Relaxed structures from a DFT study of the reaction Si2H6(g) + H* → SiH3* + SiH4(g) (exchange with a surface group; the molecule's Si atom gives one of its own H atoms to the leaving group, and takes the surface's) at a surface Si atom on H-covered Si(001)-2×1, strained by +1.5% in its plane

They can include metastable forms and reference structures, such as a clean host or a free molecule. Learned potentials proposed many of the starting structures, and made any amorphous part.

A slab (H54Si114), relaxed in r2SCAN+rVV10 with the first 64 atoms held:
168
Lattice="15.6054 0 0 0 15.6054 0 0 0 27.5" pbc="T T F"
H 1.951 0.807 6
H 5.852 0.807 6
H 9.753 0.807 6
H 13.655 0.807 6
H 1.951 3.094 6
H 5.852 3.094 6
H 9.753 3.094 6
H 13.655 3.094 6
H 1.951 4.708 6
H 5.852 4.708 6
H 9.753 4.708 6
H 13.655 4.708 6
H 1.951 6.996 6
H 5.852 6.996 6
H 9.753 6.996 6
H 13.655 6.996 6
H 1.951 8.61 6
H 5.852 8.61 6
H 9.753 8.61 6
H 13.655 8.61 6
H 1.951 10.897 6
H 5.852 10.897 6
H 9.753 10.897 6
H 13.655 10.897 6
H 1.951 12.511 6
H 5.852 12.511 6
H 9.753 12.511 6
H 13.655 12.511 6
H 1.951 14.798 6
H 5.852 14.798 6
H 9.753 14.798 6
H 13.655 14.798 6
Si 1.951 1.951 6.955
Si 5.852 1.951 6.955
Si 9.753 1.951 6.955
Si 13.655 1.951 6.955
Si 1.951 5.852 6.955
Si 5.852 5.852 6.955
Si 9.753 5.852 6.955
Si 13.655 5.852 6.955
Si 1.951 9.753 6.955
Si 5.852 9.753 6.955
Si 9.753 9.753 6.955
Si 13.655 9.753 6.955
Si 1.951 13.655 6.955
Si 5.852 13.655 6.955
Si 9.753 13.655 6.955
Si 13.655 13.655 6.955
Si 0 1.951 8.3
Si 3.901 1.951 8.3
Si 7.803 1.951 8.3
Si 11.704 1.951 8.3
Si 0 5.852 8.3
Si 3.901 5.852 8.3
Si 7.803 5.852 8.3
Si 11.704 5.852 8.3
Si 0 9.753 8.3
Si 3.901 9.753 8.3
Si 7.803 9.753 8.3
Si 11.704 9.753 8.3
Si 0 13.655 8.3
Si 3.901 13.655 8.3
Si 7.803 13.655 8.3
Si 11.704 13.655 8.3
Si 3.935 0 9.643
Si 7.769 0 9.643
Si 11.737 0 9.642
Si 15.573 0 9.642
Si 3.936 3.902 9.643
Si 7.768 3.902 9.643
Si 11.736 3.901 9.641
Si 15.573 3.901 9.641
Si 3.935 7.803 9.644
Si 7.769 7.803 9.643
Si 11.736 7.803 9.642
Si 15.574 7.803 9.642
Si 3.936 11.704 9.643
Si 7.768 11.704 9.643
Si 11.736 11.705 9.64
Si 15.573 11.705 9.64
Si 1.951 0 10.896
Si 9.753 0 10.896
Si 1.951 3.901 10.895
Si 9.753 3.901 10.895
Si 1.951 7.803 10.898
Si 9.753 7.803 10.898
Si 1.951 11.705 10.895
Si 9.753 11.705 10.895
Si 5.852 0 11.076
Si 13.655 0 11.072
Si 5.852 3.904 11.078
Si 13.655 3.898 11.068
Si 5.852 7.803 11.078
Si 13.655 7.803 11.07
Si 5.852 11.702 11.078
Si 13.655 11.708 11.068
Si 1.951 1.951 12.194
Si 9.753 1.951 12.193
Si 1.951 5.85 12.193
Si 9.753 5.851 12.193
Si 1.951 9.755 12.193
Si 9.753 9.755 12.193
Si 1.951 13.655 12.193
Si 9.753 13.655 12.193
Si 13.655 1.95 12.462
Si 5.852 1.952 12.467
Si 13.655 5.847 12.454
Si 5.852 5.855 12.473
Si 5.852 9.751 12.473
Si 13.655 9.759 12.454
Si 5.852 13.654 12.467
Si 13.655 13.655 12.462
Si 0.118 1.95 13.68
Si 3.781 1.951 13.683
Si 7.923 1.952 13.683
Si 11.586 1.95 13.68
Si 0.113 5.846 13.673
Si 3.778 5.85 13.689
Si 11.591 5.846 13.672
Si 7.925 5.85 13.689
Si 0.113 9.759 13.673
Si 3.779 9.755 13.689
Si 7.926 9.755 13.688
Si 11.591 9.759 13.673
Si 0.118 13.655 13.68
Si 3.781 13.654 13.683
Si 7.923 13.654 13.683
Si 11.586 13.655 13.68
Si 0.742 0 14.878
Si 3.157 0 14.879
Si 8.547 0 14.879
Si 10.962 0 14.878
Si 0.739 3.901 14.878
Si 3.153 3.9 14.884
Si 8.55 3.9 14.884
Si 10.965 3.901 14.878
Si 0.716 7.802 14.863
Si 3.124 7.802 14.864
Si 8.58 7.803 14.864
Si 10.988 7.803 14.864
Si 0.739 11.704 14.878
Si 3.153 11.706 14.884
Si 8.55 11.706 14.884
Si 10.965 11.705 14.878
H 5.852 9.5 16.13
H 5.851 6.099 16.164
H 0.226 -0.001 16.28
H 3.669 0 16.282
H 8.034 0 16.282
H 11.477 0 16.28
H 0.221 3.903 16.279
H 3.664 3.897 16.287
H 8.04 3.896 16.287
H 11.483 3.903 16.278
H 0.21 7.802 16.269
H 3.586 7.801 16.286
H 8.118 7.804 16.286
H 11.494 7.803 16.269
H 0.221 11.702 16.278
H 3.664 11.71 16.287
H 8.04 11.709 16.287
H 11.483 11.703 16.278
Si 5.847 8.988 17.529
Si 5.859 6.639 17.551
H 7.074 6.127 18.236
H 4.634 9.515 18.206
H 7.047 9.529 18.219
H 4.661 6.114 18.256

A slab (H54Si114), relaxed in r2SCAN+rVV10 with the first 64 atoms held:
168
Lattice="15.6054 0 0 0 15.6054 0 0 0 27.5" pbc="T T F"
H 1.951 0.807 6
H 5.852 0.807 6
H 9.753 0.807 6
H 13.655 0.807 6
H 1.951 3.094 6
H 5.852 3.094 6
H 9.753 3.094 6
H 13.655 3.094 6
H 1.951 4.708 6
H 5.852 4.708 6
H 9.753 4.708 6
H 13.655 4.708 6
H 1.951 6.996 6
H 5.852 6.996 6
H 9.753 6.996 6
H 13.655 6.996 6
H 1.951 8.61 6
H 5.852 8.61 6
H 9.753 8.61 6
H 13.655 8.61 6
H 1.951 10.897 6
H 5.852 10.897 6
H 9.753 10.897 6
H 13.655 10.897 6
H 1.951 12.511 6
H 5.852 12.511 6
H 9.753 12.511 6
H 13.655 12.511 6
H 1.951 14.798 6
H 5.852 14.798 6
H 9.753 14.798 6
H 13.655 14.798 6
Si 1.951 1.951 6.955
Si 5.852 1.951 6.955
Si 9.753 1.951 6.955
Si 13.655 1.951 6.955
Si 1.951 5.852 6.955
Si 5.852 5.852 6.955
Si 9.753 5.852 6.955
Si 13.655 5.852 6.955
Si 1.951 9.753 6.955
Si 5.852 9.753 6.955
Si 9.753 9.753 6.955
Si 13.655 9.753 6.955
Si 1.951 13.655 6.955
Si 5.852 13.655 6.955
Si 9.753 13.655 6.955
Si 13.655 13.655 6.955
Si 0 1.951 8.3
Si 3.901 1.951 8.3
Si 7.803 1.951 8.3
Si 11.704 1.951 8.3
Si 0 5.852 8.3
Si 3.901 5.852 8.3
Si 7.803 5.852 8.3
Si 11.704 5.852 8.3
Si 0 9.753 8.3
Si 3.901 9.753 8.3
Si 7.803 9.753 8.3
Si 11.704 9.753 8.3
Si 0 13.655 8.3
Si 3.901 13.655 8.3
Si 7.803 13.655 8.3
Si 11.704 13.655 8.3
Si 3.934 0 9.641
Si 7.769 0 9.641
Si 11.739 -0.001 9.641
Si 15.573 0 9.642
Si 3.934 3.902 9.643
Si 7.769 3.902 9.643
Si 11.736 3.902 9.643
Si 15.572 3.902 9.643
Si 3.934 7.802 9.643
Si 7.769 7.802 9.643
Si 11.737 7.802 9.643
Si 15.573 7.802 9.643
Si 3.934 11.704 9.642
Si 7.769 11.704 9.642
Si 11.738 11.705 9.64
Si 15.573 11.704 9.642
Si 1.951 0 10.896
Si 1.951 3.902 10.897
Si 9.753 3.904 10.898
Si 1.951 7.801 10.898
Si 9.753 7.801 10.898
Si 1.951 11.703 10.897
Si 9.755 11.706 10.893
Si 9.755 15.604 10.892
Si 5.851 -0.001 11.072
Si 13.655 0 11.073
Si 5.852 3.904 11.076
Si 13.654 3.901 11.074
Si 5.851 7.801 11.076
Si 13.654 7.802 11.074
Si 5.851 11.704 11.073
Si 13.655 11.705 11.072
Si 9.757 1.948 12.187
Si 1.951 1.95 12.193
Si 1.952 5.851 12.197
Si 9.75 5.852 12.201
Si 1.951 9.753 12.194
Si 9.757 9.756 12.187
Si 1.951 13.654 12.193
Si 9.754 13.655 12.192
Si 5.849 1.95 12.46
Si 13.655 1.95 12.463
Si 5.851 5.853 12.471
Si 13.653 5.851 12.465
Si 5.85 9.754 12.462
Si 13.655 9.755 12.462
Si 5.851 13.655 12.464
Si 13.655 13.655 12.464
Si 0.119 1.95 13.681
Si 7.923 1.945 13.667
Si 3.781 1.95 13.682
Si 11.585 1.95 13.68
Si 0.118 5.851 13.681
Si 3.781 5.851 13.691
Si 7.918 5.854 13.695
Si 11.584 5.851 13.686
Si 0.118 9.754 13.68
Si 3.781 9.753 13.684
Si 7.924 9.759 13.669
Si 11.586 9.755 13.678
Si 0.119 13.654 13.681
Si 3.782 13.654 13.682
Si 7.922 13.655 13.68
Si 11.585 13.655 13.681
Si 0.743 0 14.878
Si 3.158 -0.001 14.879
Si 8.545 0.001 14.875
Si 10.96 0 14.878
Si 0.741 3.9 14.879
Si 3.156 3.899 14.883
Si 8.545 3.889 14.867
Si 10.959 3.898 14.882
Si 0.737 7.803 14.877
Si 3.151 7.803 14.882
Si 8.553 7.817 14.869
Si 10.966 7.806 14.879
Si 0.743 11.704 14.878
Si 3.158 11.704 14.88
Si 8.546 11.704 14.875
Si 10.961 11.704 14.877
H 0.229 -0.001 16.28
H 3.672 0 16.281
H 8.029 0.007 16.276
H 11.473 0.001 16.28
H 8.017 3.843 16.263
H 0.225 3.899 16.28
H 3.665 3.892 16.286
H 11.467 3.893 16.286
H 5.983 5.836 16.285
H 0.223 7.804 16.279
H 3.651 7.808 16.289
H 11.474 7.811 16.283
H 8.044 7.864 16.271
H 0.228 11.703 16.28
H 3.671 11.705 16.282
H 8.03 11.698 16.277
H 11.474 11.704 16.28
H 9.322 5.899 17.625
Si 6.128 6.189 17.724
H 5.927 7.653 17.87
H 5.056 5.491 18.482
Si 8.224 5.576 18.574
H 8.269 4.122 18.869
H 8.467 6.319 19.839

A slab (H54Si114), relaxed in r2SCAN+rVV10 with the first 64 atoms held:
168
Lattice="15.6054 0 0 0 15.6054 0 0 0 27.5" pbc="T T F"
H 1.951 0.807 6
H 5.852 0.807 6
H 9.753 0.807 6
H 13.655 0.807 6
H 1.951 3.094 6
H 5.852 3.094 6
H 9.753 3.094 6
H 13.655 3.094 6
H 1.951 4.708 6
H 5.852 4.708 6
H 9.753 4.708 6
H 13.655 4.708 6
H 1.951 6.996 6
H 5.852 6.996 6
H 9.753 6.996 6
H 13.655 6.996 6
H 1.951 8.61 6
H 5.852 8.61 6
H 9.753 8.61 6
H 13.655 8.61 6
H 1.951 10.897 6
H 5.852 10.897 6
H 9.753 10.897 6
H 13.655 10.897 6
H 1.951 12.511 6
H 5.852 12.511 6
H 9.753 12.511 6
H 13.655 12.511 6
H 1.951 14.798 6
H 5.852 14.798 6
H 9.753 14.798 6
H 13.655 14.798 6
Si 1.951 1.951 6.955
Si 5.852 1.951 6.955
Si 9.753 1.951 6.955
Si 13.655 1.951 6.955
Si 1.951 5.852 6.955
Si 5.852 5.852 6.955
Si 9.753 5.852 6.955
Si 13.655 5.852 6.955
Si 1.951 9.753 6.955
Si 5.852 9.753 6.955
Si 9.753 9.753 6.955
Si 13.655 9.753 6.955
Si 1.951 13.655 6.955
Si 5.852 13.655 6.955
Si 9.753 13.655 6.955
Si 13.655 13.655 6.955
Si 0 1.951 8.3
Si 3.901 1.951 8.3
Si 7.803 1.951 8.3
Si 11.704 1.951 8.3
Si 0 5.852 8.3
Si 3.901 5.852 8.3
Si 7.803 5.852 8.3
Si 11.704 5.852 8.3
Si 0 9.753 8.3
Si 3.901 9.753 8.3
Si 7.803 9.753 8.3
Si 11.704 9.753 8.3
Si 0 13.655 8.3
Si 3.901 13.655 8.3
Si 7.803 13.655 8.3
Si 11.704 13.655 8.3
Si 3.934 0 9.642
Si 7.769 0 9.642
Si 11.738 -0.001 9.641
Si 15.573 0 9.642
Si 3.934 3.902 9.643
Si 7.769 3.902 9.643
Si 11.736 3.902 9.642
Si 15.572 3.901 9.642
Si 3.934 7.802 9.643
Si 7.769 7.802 9.643
Si 11.737 7.802 9.642
Si 15.573 7.802 9.643
Si 3.934 11.704 9.642
Si 7.769 11.704 9.642
Si 11.738 11.705 9.641
Si 15.573 11.704 9.642
Si 1.951 0 10.897
Si 9.755 -0.001 10.894
Si 1.951 3.902 10.897
Si 9.753 3.903 10.897
Si 1.951 7.802 10.898
Si 9.753 7.801 10.897
Si 1.951 11.704 10.896
Si 9.754 11.706 10.894
Si 5.851 -0.001 11.073
Si 13.655 0 11.074
Si 5.851 3.903 11.075
Si 13.654 3.901 11.073
Si 5.852 7.802 11.075
Si 13.654 7.802 11.074
Si 5.851 11.704 11.073
Si 13.655 11.705 11.072
Si 9.756 1.949 12.189
Si 1.951 1.951 12.194
Si 1.952 5.851 12.196
Si 9.751 5.851 12.198
Si 1.951 9.753 12.193
Si 9.757 9.755 12.189
Si 1.951 13.655 12.193
Si 9.753 13.655 12.193
Si 5.85 1.95 12.461
Si 13.654 1.951 12.464
Si 13.654 5.85 12.463
Si 5.851 5.853 12.47
Si 5.85 9.753 12.463
Si 13.655 9.755 12.461
Si 5.851 13.655 12.464
Si 13.655 13.655 12.464
Si 7.922 1.947 13.671
Si 0.119 1.951 13.682
Si 3.782 1.951 13.683
Si 11.584 1.951 13.681
Si 0.117 5.85 13.68
Si 11.585 5.85 13.683
Si 3.781 5.852 13.689
Si 7.919 5.852 13.691
Si 0.118 9.755 13.679
Si 3.781 9.753 13.684
Si 7.924 9.759 13.673
Si 11.587 9.756 13.678
Si 0.119 13.655 13.681
Si 3.781 13.654 13.682
Si 7.922 13.655 13.681
Si 11.585 13.655 13.681
Si 0.743 0 14.878
Si 3.158 0 14.879
Si 8.545 0.001 14.876
Si 10.96 0 14.878
Si 0.742 3.901 14.879
Si 3.158 3.9 14.883
Si 8.543 3.892 14.874
Si 10.958 3.899 14.882
Si 0.735 7.803 14.874
Si 3.148 7.803 14.878
Si 8.556 7.812 14.865
Si 10.968 7.805 14.876
Si 0.742 11.704 14.878
Si 3.157 11.704 14.88
Si 8.547 11.704 14.877
Si 10.962 11.704 14.878
H 0.229 -0.001 16.281
H 3.671 0 16.281
H 8.029 0.005 16.277
H 11.473 0 16.281
H 0.227 3.9 16.281
H 3.669 3.897 16.286
H 8.018 3.863 16.27
H 11.47 3.898 16.285
H 0.222 7.804 16.277
H 3.643 7.807 16.286
H 8.055 7.845 16.272
H 11.473 7.806 16.281
H 0.227 11.703 16.28
H 3.67 11.705 16.282
H 8.031 11.699 16.279
H 11.476 11.704 16.28
H 6.113 5.973 16.42
Si 6.096 6.353 17.858
H 5.633 7.76 17.966
H 9.003 5.06 18.278
H 5.112 5.48 18.551
H 8.973 7.427 18.717
Si 8.205 6.165 18.867
H 8.03 5.896 20.318

A slab (H50Si113), relaxed in r2SCAN+rVV10 with the first 64 atoms held:
163
Lattice="15.6054 0 0 0 15.6054 0 0 0 27.5" pbc="T T F"
H 1.951 0.807 6
H 5.852 0.807 6
H 9.753 0.807 6
H 13.655 0.807 6
H 1.951 3.094 6
H 5.852 3.094 6
H 9.753 3.094 6
H 13.655 3.094 6
H 1.951 4.708 6
H 5.852 4.708 6
H 9.753 4.708 6
H 13.655 4.708 6
H 1.951 6.996 6
H 5.852 6.996 6
H 9.753 6.996 6
H 13.655 6.996 6
H 1.951 8.61 6
H 5.852 8.61 6
H 9.753 8.61 6
H 13.655 8.61 6
H 1.951 10.897 6
H 5.852 10.897 6
H 9.753 10.897 6
H 13.655 10.897 6
H 1.951 12.511 6
H 5.852 12.511 6
H 9.753 12.511 6
H 13.655 12.511 6
H 1.951 14.798 6
H 5.852 14.798 6
H 9.753 14.798 6
H 13.655 14.798 6
Si 1.951 1.951 6.955
Si 5.852 1.951 6.955
Si 9.753 1.951 6.955
Si 13.655 1.951 6.955
Si 1.951 5.852 6.955
Si 5.852 5.852 6.955
Si 9.753 5.852 6.955
Si 13.655 5.852 6.955
Si 1.951 9.753 6.955
Si 5.852 9.753 6.955
Si 9.753 9.753 6.955
Si 13.655 9.753 6.955
Si 1.951 13.655 6.955
Si 5.852 13.655 6.955
Si 9.753 13.655 6.955
Si 13.655 13.655 6.955
Si 0 1.951 8.3
Si 3.901 1.951 8.3
Si 7.803 1.951 8.3
Si 11.704 1.951 8.3
Si 0 5.852 8.3
Si 3.901 5.852 8.3
Si 7.803 5.852 8.3
Si 11.704 5.852 8.3
Si 0 9.753 8.3
Si 3.901 9.753 8.3
Si 7.803 9.753 8.3
Si 11.704 9.753 8.3
Si 0 13.655 8.3
Si 3.901 13.655 8.3
Si 7.803 13.655 8.3
Si 11.704 13.655 8.3
Si 3.934 0 9.642
Si 7.77 0 9.642
Si 11.737 0 9.642
Si 15.572 0 9.643
Si 3.934 3.901 9.642
Si 7.769 3.901 9.642
Si 11.738 3.901 9.641
Si 15.573 3.901 9.642
Si 3.934 7.803 9.642
Si 7.769 7.803 9.642
Si 11.737 7.803 9.642
Si 15.572 7.803 9.643
Si 3.935 11.704 9.642
Si 7.77 11.704 9.642
Si 11.738 11.705 9.641
Si 15.573 11.704 9.642
Si 1.95 0 10.897
Si 9.753 0 10.897
Si 1.951 3.902 10.897
Si 9.754 3.9 10.894
Si 1.951 7.803 10.897
Si 9.753 7.803 10.897
Si 1.951 11.704 10.897
Si 9.755 11.706 10.894
Si 5.852 0 11.073
Si 13.654 0 11.075
Si 5.852 3.902 11.074
Si 13.655 3.901 11.073
Si 5.851 7.803 11.073
Si 13.654 7.803 11.074
Si 5.852 11.704 11.074
Si 13.655 11.705 11.073
Si 1.95 1.951 12.194
Si 9.753 1.951 12.193
Si 9.754 5.85 12.191
Si 1.951 5.852 12.194
Si 1.951 9.753 12.194
Si 9.755 9.756 12.19
Si 1.95 13.655 12.194
Si 9.753 13.655 12.193
Si 5.851 1.95 12.464
Si 13.654 1.951 12.465
Si 5.851 5.853 12.465
Si 13.654 5.851 12.463
Si 5.851 9.752 12.465
Si 13.654 9.754 12.463
Si 5.851 13.655 12.464
Si 13.654 13.655 12.465
Si 0.119 1.951 13.682
Si 3.782 1.951 13.682
Si 7.921 1.951 13.68
Si 11.583 1.951 13.683
Si 11.583 5.849 13.68
Si 0.118 5.851 13.681
Si 3.782 5.853 13.684
Si 7.923 5.852 13.677
Si 0.118 9.754 13.681
Si 3.782 9.752 13.684
Si 7.925 9.753 13.676
Si 11.583 9.756 13.68
Si 0.119 13.655 13.682
Si 3.782 13.655 13.682
Si 7.921 13.654 13.681
Si 11.583 13.654 13.683
Si 0.743 0 14.879
Si 3.158 0 14.879
Si 8.545 0 14.878
Si 10.96 0 14.879
Si 0.743 3.901 14.879
Si 3.158 3.901 14.88
Si 8.542 3.901 14.878
Si 10.958 3.902 14.881
Si 0.74 7.803 14.877
Si 3.154 7.803 14.881
Si 8.543 7.803 14.883
Si 10.958 7.803 14.871
Si 0.743 11.704 14.879
Si 3.158 11.704 14.88
Si 8.543 11.703 14.878
Si 10.958 11.704 14.881
H 0.229 0 16.281
H 3.672 0 16.281
H 8.03 0 16.28
H 11.472 0 16.282
H 0.229 3.901 16.281
H 3.671 3.901 16.282
H 8.026 3.897 16.28
H 11.469 3.906 16.284
H 0.226 7.802 16.28
H 3.658 7.803 16.286
H 11.468 7.803 16.276
H 0.229 11.703 16.281
H 3.671 11.705 16.282
H 8.026 11.705 16.28
H 11.472 11.703 16.283
Si 7.766 7.812 17.086
H 6.28 7.874 17.103
H 8.201 6.581 17.793
H 8.301 8.993 17.812
